Relaxed structures from a DFT study of an O vacancy near the interface of amorphous HfO2 on amorphous Al2O3

They can include metastable forms and reference structures, such as a clean host or a free molecule. Learned potentials proposed many of the starting structures, and made any amorphous part.

A periodic cell (Al52Hf40O157), relaxed in HSE06:
249
Lattice="11 0 0 0 11 0 0 0 23.3476" pbc="T T T"
O 0.776 4.532 0.123
Hf 0.021 6.575 0.209
O 2.114 0.264 0.279
Hf 1.036 9.602 0.316
Hf 4.78 2.297 0.414
O 3.751 5.538 0.541
O 9.717 3.045 0.55
O 7.055 7.22 0.637
Hf 8.217 1.789 0.776
Hf 4.495 10.009 0.945
O 1.658 7.708 1.12
O 9.967 8.174 1.142
Hf 8.007 8.928 1.061
O 4.39 7.855 1.343
O 8.552 10.957 1.527
O 7.43 4.966 1.605
O 1.1 2.092 1.691
Hf 5.346 5.846 1.848
O 6.263 9.813 1.817
O 4.249 1.071 1.856
O 5.048 3.741 1.945
O 10.123 5.627 2.003
Hf 0.049 3.838 2.187
O 0.637 10.034 2.247
O 6.952 1.722 2.539
O 3.206 9.931 2.473
Hf 2.298 0.768 2.733
Hf 2.869 7.98 3.018
O 1.591 4.516 3.101
Hf 10.592 8.43 3.118
O 8.405 9.03 3.164
Hf 8.412 5.274 3.328
O 3.884 6.271 3.315
Hf 7.377 10.905 3.369
O 6.582 6.464 3.512
O 9.534 3.497 3.556
Hf 5.322 2.667 3.681
O 1.124 7.312 3.677
O 3.521 1.81 4.096
O 9.409 6.98 4.172
O 7.086 3.951 4.335
O 8.968 0.594 4.469
O 1.273 0.888 4.45
O 4.53 4.241 4.633
Hf 2.637 5.15 4.641
Hf 7.463 7.935 4.739
O 6.367 9.752 4.74
O 3.283 8.615 4.841
O 10.731 9.195 4.974
O 6.475 1.558 5.139
Hf 8.401 2.521 5.08
Hf 10.769 0.128 5.486
O 1.927 3.504 5.579
Hf 5.725 5.569 5.664
O 7.755 6.034 5.746
O 5.777 7.591 5.892
O 1.331 6.059 6.031
Hf 4.654 9.285 6.012
O 4.194 0.27 6.088
Hf 2.644 1.621 6.092
O 10.066 5.085 6.133
Hf 10.529 7.185 6.058
O 10.291 2.094 6.194
O 8.576 8.596 6.234
O 3.812 5.907 6.454
O 1.418 0.02 6.816
O 8.108 3.177 6.933
O 4.367 2.812 7.008
Hf 0.641 4.114 7.014
Hf 5.662 1.234 7.199
O 0.917 8.213 7.295
O 9.907 10.629 7.405
O 7.739 0.818 7.5
O 6.283 5.013 7.534
Hf 8.441 5.116 7.489
Hf 7.93 9.83 7.585
Hf 2.536 6.958 7.664
O 5.89 10.114 7.689
O 1.617 2.411 7.828
O 3.695 8.694 7.818
O 9.608 6.921 7.85
Hf 9.433 1.794 8.096
O 10.083 3.8 8.425
O 1.522 5.311 8.389
Hf 0.651 9.939 8.358
Hf 4.904 4.017 8.645
O 3.886 0.778 8.675
O 6.015 2.337 8.941
O 4.138 5.879 9.318
O 0.002 0.804 9.37
O 8.395 9.227 9.372
Hf 4.29 9.909 9.412
O 8.394 5.477 9.536
Hf 2.227 1.646 9.615
O 3.198 3.499 9.681
O 2.132 10.329 9.735
O 2.225 7.291 9.9
Hf 9.439 7.322 9.861
O 0.001 8.677 9.906
O 8.884 2.172 10
O 5.797 8.441 10.011
Hf 2.205 5.221 10.284
O 5.852 10.921 10.435
Hf 9.598 4.048 10.526
O 0.801 3.788 10.563
O 5.625 3.963 10.794
Hf 5.598 1.869 10.886
Hf 4.556 7.12 10.874
O 10.527 6.038 11.011
Hf 7.254 9.584 11.072
O 3.636 8.93 11.216
Hf 10.201 0.838 11.303
O 3.714 1.486 11.252
Hf 1.525 8.872 11.342
O 8.383 7.851 11.493
O 1.29 1.438 11.582
O 8.252 0.256 11.76
O 8.251 4.411 12.041
O 3.214 5.945 12.001
O 6.155 6.472 12.018
O 10.178 2.696 12.111
Al 6.524 4.729 12.055
O 10.995 10.101 12.098
Al 0.881 3.165 12.227
Al 2.741 1.192 12.734
O 6.469 2.049 12.702
Al 10.752 6.252 12.769
O 1.118 7.431 12.819
Al 7.498 7.3 12.973
O 6.845 9.063 12.998
O 0.652 4.759 13.102
O 2.132 10.442 13.217
Al 8.118 1.299 13.325
O 2.238 2.886 13.366
O 4.25 0.624 13.648
O 9.074 6.303 13.557
Al 2.744 6.589 13.626
O 9.832 0.714 13.662
O 6.582 4.57 13.844
Al 0.342 10.645 13.87
Al 8.371 4.511 13.963
O 3.54 8.176 13.995
Al 5.63 1.515 14.201
O 8.628 2.776 14.284
Al 3.579 10 14.265
O 7.024 0.437 14.519
O 4.375 5.847 14.479
Al 1.517 4.061 14.677
O 6.755 7.277 14.733
Al 6.833 9.673 14.667
O 0.86 1.169 14.891
Al 10.216 2.084 14.905
Al 4.894 7.512 15.019
Al 5.389 4.59 15.12
O 1.949 5.811 15.065
O 10.813 9.604 15.2
O 10.825 3.777 15.328
O 5.175 9.477 15.288
O 5.231 2.784 15.38
O 8.223 9.14 15.622
O 8.416 5.161 15.789
O 3.07 10.792 15.778
Al 8.202 7.261 15.884
Al 2.187 1.321 16.042
O 2.395 3.17 15.988
O 9.973 7.041 16.193
O 9.634 1.176 16.309
Al 9.323 10.38 16.347
Al 10.229 5.138 16.422
Al 0.045 8.42 16.491
O 4.33 7.329 16.682
Al 2.247 6.22 16.803
O 5.852 4.836 16.874
Al 4.347 10.296 17.003
O 1.618 7.89 17.133
Al 5.508 2.394 17.155
O 5.29 0.724 17.309
Al 7.64 4.611 17.329
O 0.706 5.464 17.336
O 7.256 2.807 17.378
O 7.355 7.117 17.476
Al 8.524 1.613 17.575
O 10.361 9.672 17.623
O 8.022 10.938 17.604
O 2.47 1.533 17.75
Al 2.529 3.369 17.781
Al 5.625 7.612 17.813
O 9.577 4.309 17.915
O 3.186 5.156 17.878
O 5.539 9.332 18.025
O 2.953 10.062 18.194
O 4.396 3.152 18.409
Al 4.896 4.964 18.434
Al 2.113 8.644 18.66
Al 6.902 10.214 18.706
O 1.155 3.524 18.943
Al 0.137 5.029 19.017
O 9.175 1.984 19.143
O 7.625 5.068 19.068
O 5.321 6.56 19.163
Al 10.702 10.344 19.241
Al 2.688 0.506 19.25
Al 8.011 6.907 19.252
O 9.745 6.763 19.414
O 7.677 8.805 19.477
O 0.863 0.607 19.572
Al 8.833 3.774 19.575
O 0.671 8.938 19.653
O 1.139 6.228 19.924
O 3.067 7.93 19.921
O 6.755 0.397 20.099
Al 0.986 2.292 20.196
O 5.37 4.421 20.25
O 2.743 2.006 20.293
Al 3.976 3.221 20.393
Al 10.98 7.489 20.383
O 9.468 10.694 20.413
O 10.274 4.185 20.545
O 3.801 10.667 20.503
Al 8.345 1.195 20.568
Al 2.7 6.338 20.755
O 7.872 2.973 20.858
Al 5.717 6.08 20.974
O 7.271 6.95 20.983
O 3.007 4.575 21.109
Al 3.975 8.913 21.116
Al 5.312 0.294 21.222
Al 7.245 8.695 21.18
O 5.081 2.248 21.415
O 5.663 9.367 21.468
Al 6.418 3.475 21.597
O 4.33 6.985 21.699
O 0.487 2.399 21.931
O 10.902 7.932 22.08
Al 9.69 10.476 22.196
O 8.634 0.958 22.336
Al 10.357 3.871 22.367
O 6.381 5.07 22.396
O 1.952 6.41 22.407
O 8.292 9.308 22.443
O 9.402 5.472 22.741
O 3.137 9.021 22.755
Al 2.542 4.676 22.881
O 5.198 0.384 22.997
O 2.948 2.94 23.205
Al 1.506 1.88 23.301
O 6.695 2.702 23.257
Al 7.748 5.698 23.344
Al 3.298 7.242 23.342

A periodic cell (Al52Hf40O157, charge -1, net moment 1 μB), relaxed in HSE06:
249
Lattice="11 0 0 0 11 0 0 0 23.3476" pbc="T T T"
Al 1.543 1.766 0.003
O 0.778 4.52 0.119
Hf 0.005 6.553 0.18
Hf 4.796 2.329 0.42
Hf 1.209 9.498 0.365
O 2.353 0.226 0.513
O 3.757 5.524 0.507
O 9.737 3.032 0.558
O 7.07 7.221 0.606
Hf 8.246 1.777 0.802
Hf 4.364 10.024 0.993
O 1.674 7.553 1.089
O 10.018 8.198 1.139
Hf 7.996 8.93 1.062
O 4.358 7.895 1.306
O 8.601 10.949 1.544
O 7.454 4.974 1.605
O 1.08 2.032 1.707
O 6.268 9.851 1.754
O 5.085 3.815 1.919
Hf 5.286 5.891 1.883
O 4.377 1.278 2.002
O 10.146 5.638 2.014
Hf 0.056 3.815 2.175
O 0.956 9.751 2.401
O 7.05 1.764 2.597
Hf 2.407 0.81 2.824
O 3.541 10.108 2.847
Hf 2.781 8.166 2.937
O 1.622 4.447 3.071
Hf 10.614 8.285 3.127
O 8.379 8.994 3.151
Hf 8.397 5.259 3.323
O 3.819 6.39 3.266
Hf 7.344 10.879 3.33
O 9.529 3.488 3.548
O 6.564 6.467 3.517
Hf 5.295 2.71 3.646
O 1.146 7.168 3.675
O 3.492 1.915 4.176
O 9.38 6.952 4.202
O 7.072 3.964 4.337
O 8.928 0.549 4.486
O 1.253 0.902 4.461
O 4.494 4.339 4.544
Hf 2.563 5.307 4.562
Hf 7.425 7.941 4.739
O 6.323 9.755 4.715
O 3.162 8.529 4.916
Hf 8.367 2.494 5.044
O 10.728 9.153 4.957
O 6.413 1.592 5.154
Hf 10.748 0.102 5.472
O 1.908 3.602 5.583
Hf 5.676 5.589 5.661
O 7.706 6.064 5.78
O 5.722 7.611 5.874
Hf 4.571 9.301 5.952
O 4.125 0.29 6.094
Hf 2.599 1.696 6.101
O 10.035 5.118 6.147
O 1.287 6.115 6.061
Hf 10.479 7.22 6.092
O 10.254 2.072 6.165
O 8.543 8.622 6.229
O 3.776 5.906 6.469
O 1.379 0.051 6.833
O 8.098 3.184 6.904
O 4.325 2.839 6.998
Hf 0.632 4.178 7.009
Hf 5.624 1.248 7.163
O 0.871 8.241 7.326
O 9.874 10.635 7.404
O 7.705 0.832 7.492
O 6.251 5.013 7.534
Hf 8.402 5.12 7.485
Hf 2.515 6.992 7.643
Hf 7.886 9.846 7.584
O 5.847 10.136 7.673
O 1.579 2.459 7.835
O 3.665 8.721 7.812
O 9.552 6.947 7.867
Hf 9.406 1.812 8.063
O 10.059 3.81 8.416
O 1.491 5.363 8.409
Hf 0.623 9.968 8.362
Hf 4.869 4.032 8.629
O 3.849 0.805 8.683
O 5.979 2.353 8.921
O 4.114 5.894 9.324
O 10.985 0.827 9.368
O 8.369 9.246 9.374
Hf 4.268 9.933 9.391
O 8.374 5.48 9.542
Hf 2.199 1.67 9.611
O 3.171 3.519 9.689
O 2.11 10.343 9.743
O 2.229 7.321 9.932
Hf 9.422 7.338 9.867
O 10.98 8.689 9.921
O 8.862 2.178 9.989
O 5.777 8.454 10.003
Hf 2.185 5.242 10.287
O 5.838 10.938 10.424
Hf 9.58 4.051 10.508
O 0.782 3.797 10.561
O 5.612 3.975 10.79
Hf 5.579 1.887 10.868
Hf 4.526 7.145 10.869
O 10.517 6.049 11.009
Hf 7.228 9.595 11.066
O 3.631 8.964 11.225
Hf 10.181 0.844 11.29
O 3.698 1.506 11.254
Hf 1.518 8.889 11.34
O 8.363 7.864 11.495
O 1.27 1.445 11.582
O 8.239 0.26 11.76
O 8.24 4.422 12.037
Al 6.513 4.747 12.043
O 3.205 5.949 12.01
O 6.134 6.488 12.017
O 10.156 2.697 12.104
O 10.977 10.112 12.1
Al 0.858 3.171 12.222
Al 2.726 1.198 12.727
O 6.455 2.051 12.691
Al 10.743 6.26 12.765
O 1.11 7.438 12.827
Al 7.479 7.309 12.972
O 6.827 9.072 13
O 0.631 4.761 13.102
O 2.12 10.445 13.207
Al 8.107 1.308 13.317
O 2.219 2.89 13.36
O 9.064 6.313 13.558
Al 2.735 6.595 13.627
O 4.232 0.632 13.65
O 9.816 0.717 13.666
O 6.579 4.586 13.835
Al 0.328 10.649 13.864
Al 8.365 4.516 13.95
O 3.536 8.18 13.999
Al 5.619 1.521 14.191
O 8.618 2.783 14.282
Al 3.568 10.002 14.255
O 7.015 0.446 14.514
O 4.372 5.857 14.491
Al 1.511 4.052 14.672
O 6.755 7.278 14.735
Al 6.833 9.683 14.666
O 0.853 1.165 14.889
Al 10.205 2.079 14.905
Al 4.896 7.52 15.022
Al 5.396 4.602 15.118
O 1.946 5.8 15.059
O 10.811 9.603 15.198
O 10.822 3.766 15.324
O 5.176 9.482 15.285
O 5.232 2.8 15.364
O 8.225 9.141 15.616
O 8.421 5.157 15.789
O 3.056 10.771 15.77
Al 8.21 7.256 15.878
Al 2.187 1.306 16.035
O 2.393 3.158 15.981
O 9.982 7.035 16.188
O 9.626 1.17 16.308
Al 10.229 5.125 16.418
Al 9.326 10.373 16.351
Al 0.051 8.416 16.485
O 4.356 7.347 16.689
Al 2.237 6.198 16.797
O 5.87 4.835 16.87
Al 4.364 10.28 16.983
Al 5.513 2.393 17.133
O 1.625 7.874 17.113
O 5.281 0.727 17.249
Al 7.654 4.595 17.332
O 0.709 5.438 17.326
O 7.26 2.794 17.374
O 7.38 7.118 17.48
Al 8.522 1.598 17.583
O 10.373 9.667 17.624
O 8.026 10.922 17.612
O 2.485 1.515 17.739
Al 2.546 3.348 17.774
Al 5.653 7.617 17.817
O 9.59 4.277 17.908
O 3.2 5.148 17.86
O 5.572 9.339 18.031
O 2.975 10.042 18.176
O 4.406 3.144 18.388
Al 4.909 4.96 18.427
Al 2.14 8.62 18.639
Al 6.939 10.19 18.741
O 1.182 3.5 18.942
Al 0.158 5 19.011
O 9.185 1.959 19.144
O 7.654 5.052 19.071
Al 2.716 0.485 19.239
O 5.356 6.549 19.155
Al 10.733 10.329 19.248
Al 8.035 6.891 19.259
O 9.772 6.725 19.401
O 7.724 8.788 19.497
O 0.894 0.591 19.569
Al 8.859 3.75 19.579
O 0.701 8.912 19.632
O 1.169 6.209 19.884
O 3.108 7.894 19.876
O 6.785 0.377 20.124
Al 1.025 2.273 20.214
O 5.392 4.406 20.224
O 2.78 1.981 20.279
Al 4.01 3.198 20.378
Al 0.008 7.463 20.363
O 9.52 10.684 20.437
O 10.315 4.138 20.546
O 3.83 10.642 20.482
Al 8.38 1.169 20.591
Al 2.727 6.308 20.727
O 7.909 2.954 20.866
Al 5.743 6.06 20.968
O 7.294 6.939 20.985
O 3.03 4.54 21.09
Al 4.006 8.88 21.086
Al 7.287 8.686 21.207
Al 5.32 0.274 21.252
O 5.12 2.231 21.39
O 5.692 9.357 21.46
Al 6.449 3.449 21.594
O 4.351 6.966 21.676
O 0.542 2.351 21.957
O 10.89 7.9 22.05
Al 9.779 10.484 22.232
O 8.683 0.948 22.354
Al 10.386 3.829 22.376
O 6.398 5.042 22.375
O 1.954 6.369 22.352
O 8.353 9.315 22.45
O 9.397 5.427 22.731
O 3.079 8.974 22.66
Al 2.538 4.645 22.864
O 5.106 0.394 23.019
O 2.941 2.905 23.21
O 6.721 2.672 23.257
Al 7.745 5.681 23.344
Al 3.286 7.209 23.316

A periodic cell (Al52Hf40O157, charge -2), relaxed in HSE06:
249
Lattice="11 0 0 0 11 0 0 0 23.3476" pbc="T T T"
Al 1.501 1.685 0.011
Al 7.747 5.662 0.007
O 0.763 4.506 0.116
Hf 10.995 6.542 0.176
Hf 4.761 2.278 0.425
Hf 1.291 9.453 0.42
O 3.75 5.483 0.497
O 2.44 0.229 0.599
O 9.727 3.02 0.554
O 7.122 7.226 0.562
Hf 8.233 1.775 0.821
Hf 4.293 9.983 1.032
O 1.668 7.483 1.111
Hf 8.003 8.925 1.062
O 10.031 8.182 1.151
O 4.382 7.835 1.307
O 8.599 10.951 1.548
O 7.436 4.967 1.613
O 1.046 1.995 1.713
O 6.277 9.824 1.765
O 5.065 3.793 1.916
Hf 5.245 5.868 1.909
O 10.121 5.608 2.017
O 4.428 1.275 2.055
Hf 0.031 3.781 2.157
O 0.97 9.711 2.464
O 7.088 1.774 2.651
Hf 2.423 0.778 2.832
Hf 2.755 8.191 2.885
O 1.621 4.431 3.019
O 3.591 10.112 2.963
Hf 10.62 8.256 3.137
O 8.385 8.985 3.159
Hf 8.391 5.259 3.328
O 3.796 6.376 3.267
Hf 7.311 10.848 3.313
O 9.509 3.471 3.544
O 6.56 6.464 3.517
Hf 5.274 2.709 3.646
O 1.125 7.11 3.703
O 3.459 1.934 4.17
O 9.376 6.947 4.212
O 7.044 3.965 4.346
O 1.231 0.878 4.448
O 8.898 0.508 4.498
O 4.472 4.361 4.528
Hf 2.515 5.305 4.491
Hf 7.431 7.933 4.747
O 6.309 9.733 4.721
Hf 8.341 2.463 5.014
O 3.147 8.447 4.962
O 10.732 9.12 4.989
O 6.378 1.595 5.177
Hf 10.727 0.086 5.461
O 1.855 3.605 5.544
Hf 5.709 5.565 5.642
O 7.727 6.042 5.755
O 5.692 7.568 5.867
Hf 4.548 9.29 5.926
O 4.08 0.272 6.098
Hf 2.561 1.694 6.064
O 10.24 2.038 6.139
O 10.1 5.15 6.142
O 1.39 6.128 6.101
Hf 10.56 7.229 6.094
O 8.511 8.629 6.248
O 3.88 5.662 6.746
O 1.357 0.057 6.829
O 4.25 2.815 6.884
O 8.143 3.2 6.864
Hf 0.67 4.206 7.028
Hf 5.583 1.258 7.163
O 0.915 8.239 7.363
O 9.859 10.644 7.415
O 7.676 0.865 7.521
O 6.324 4.997 7.525
Hf 8.442 5.128 7.471
Hf 7.868 9.873 7.584
Hf 2.578 6.983 7.707
O 5.831 10.151 7.669
O 1.588 2.478 7.83
O 3.694 8.716 7.838
O 9.585 6.965 7.857
Hf 9.399 1.828 8.037
O 10.073 3.823 8.404
Hf 4.709 4.161 8.383
Hf 0.624 9.978 8.359
O 1.483 5.387 8.457
O 3.858 0.84 8.702
O 5.881 2.502 8.821
O 4.077 5.957 9.344
O 10.994 0.852 9.363
O 8.351 9.25 9.366
Hf 4.287 9.963 9.399
O 8.398 5.501 9.532
Hf 2.189 1.697 9.617
O 3.192 3.548 9.683
O 2.114 10.358 9.741
Hf 9.426 7.358 9.858
O 10.969 8.722 9.928
O 8.857 2.203 9.972
O 2.198 7.341 9.971
O 5.774 8.487 10.021
Hf 2.18 5.255 10.33
O 5.863 0.009 10.395
Hf 9.578 4.064 10.497
O 0.794 3.782 10.559
Hf 5.51 2.011 10.765
O 5.578 4.04 10.85
Hf 4.535 7.169 10.899
O 10.534 6.063 11.003
Hf 7.222 9.638 11.058
O 3.636 8.987 11.235
Hf 10.186 0.852 11.275
O 3.668 1.525 11.252
Hf 1.519 8.907 11.341
O 8.376 7.898 11.495
O 1.255 1.447 11.596
O 8.264 0.268 11.75
O 8.253 4.457 12.038
O 3.212 5.972 12.032
O 6.148 6.529 12.037
O 10.143 2.706 12.098
Al 6.522 4.782 12.056
O 10.971 10.122 12.105
Al 0.845 3.172 12.226
O 6.443 2.052 12.62
Al 2.716 1.204 12.727
Al 10.746 6.277 12.76
O 1.113 7.454 12.842
Al 7.497 7.349 12.97
O 6.832 9.104 12.998
O 0.632 4.773 13.092
O 2.115 10.449 13.207
Al 8.098 1.336 13.281
O 2.21 2.899 13.361
O 9.075 6.34 13.562
Al 2.734 6.614 13.642
O 4.216 0.649 13.654
O 9.807 0.729 13.671
O 6.59 4.606 13.842
Al 8.373 4.536 13.947
Al 0.318 10.659 13.861
O 3.543 8.194 14.005
Al 5.615 1.554 14.13
O 8.612 2.799 14.269
Al 3.566 10.015 14.252
O 7.006 0.482 14.489
O 4.374 5.874 14.501
Al 1.509 4.054 14.67
O 6.765 7.296 14.732
Al 6.837 9.723 14.66
O 0.848 1.171 14.888
Al 10.192 2.085 14.9
Al 4.91 7.537 15.023
Al 5.4 4.615 15.114
O 1.944 5.801 15.062
O 10.813 9.614 15.204
O 5.231 2.812 15.337
O 10.817 3.773 15.312
O 5.184 9.501 15.282
O 8.226 9.164 15.608
O 8.425 5.167 15.786
O 3.048 10.761 15.772
Al 8.213 7.274 15.875
Al 2.186 1.301 16.032
O 2.387 3.157 15.981
O 9.985 7.046 16.189
O 9.623 1.181 16.311
Al 10.222 5.126 16.416
Al 9.332 10.383 16.356
Al 0.055 8.425 16.489
O 4.374 7.374 16.69
Al 2.22 6.188 16.802
O 5.876 4.841 16.864
Al 4.374 10.272 16.977
Al 5.508 2.391 17.105
O 1.625 7.867 17.114
O 5.271 0.731 17.232
Al 7.659 4.587 17.325
O 0.699 5.428 17.326
O 7.253 2.791 17.357
O 7.392 7.133 17.479
Al 8.517 1.601 17.587
O 10.376 9.673 17.63
O 8.029 10.924 17.617
O 2.487 1.506 17.734
Al 2.552 3.339 17.774
Al 5.666 7.624 17.822
O 9.577 4.26 17.893
O 3.201 5.149 17.852
O 5.593 9.347 18.04
O 2.986 10.028 18.171
O 4.409 3.143 18.368
Al 4.913 4.957 18.422
Al 2.151 8.608 18.642
Al 6.963 10.181 18.762
O 1.181 3.49 18.939
Al 0.154 4.991 19.015
O 9.172 1.962 19.148
O 7.653 5.049 19.062
O 5.367 6.544 19.147
Al 2.73 0.47 19.234
Al 8.051 6.889 19.253
Al 10.742 10.32 19.261
O 9.789 6.702 19.375
O 7.771 8.79 19.505
O 0.91 0.579 19.562
Al 8.851 3.749 19.583
O 0.705 8.897 19.63
O 1.183 6.195 19.874
O 3.121 7.875 19.871
O 6.796 0.373 20.134
Al 1.04 2.259 20.212
O 5.389 4.397 20.216
O 2.794 1.969 20.263
Al 4.019 3.188 20.379
Al 0.015 7.441 20.355
O 10.308 4.146 20.536
O 3.837 10.623 20.479
O 9.545 10.703 20.455
Al 8.385 1.169 20.605
Al 2.736 6.29 20.734
O 7.911 2.956 20.881
Al 5.761 6.046 20.961
O 7.309 6.932 20.967
O 3.025 4.515 21.091
Al 4.024 8.855 21.085
Al 7.323 8.677 21.22
Al 5.323 0.249 21.264
O 5.124 2.215 21.386
O 5.715 9.336 21.427
Al 6.446 3.429 21.617
O 4.361 6.936 21.669
O 0.537 2.349 21.943
O 10.859 7.855 22.034
O 1.955 6.35 22.348
Al 9.818 10.52 22.26
O 8.68 0.957 22.367
Al 10.382 3.817 22.369
O 6.413 5.031 22.364
O 8.384 9.333 22.454
O 3.09 8.936 22.641
O 9.39 5.397 22.731
Al 2.522 4.608 22.867
O 5.078 0.359 23.021
O 2.904 2.859 23.213
O 6.691 2.651 23.278
Al 3.293 7.178 23.321
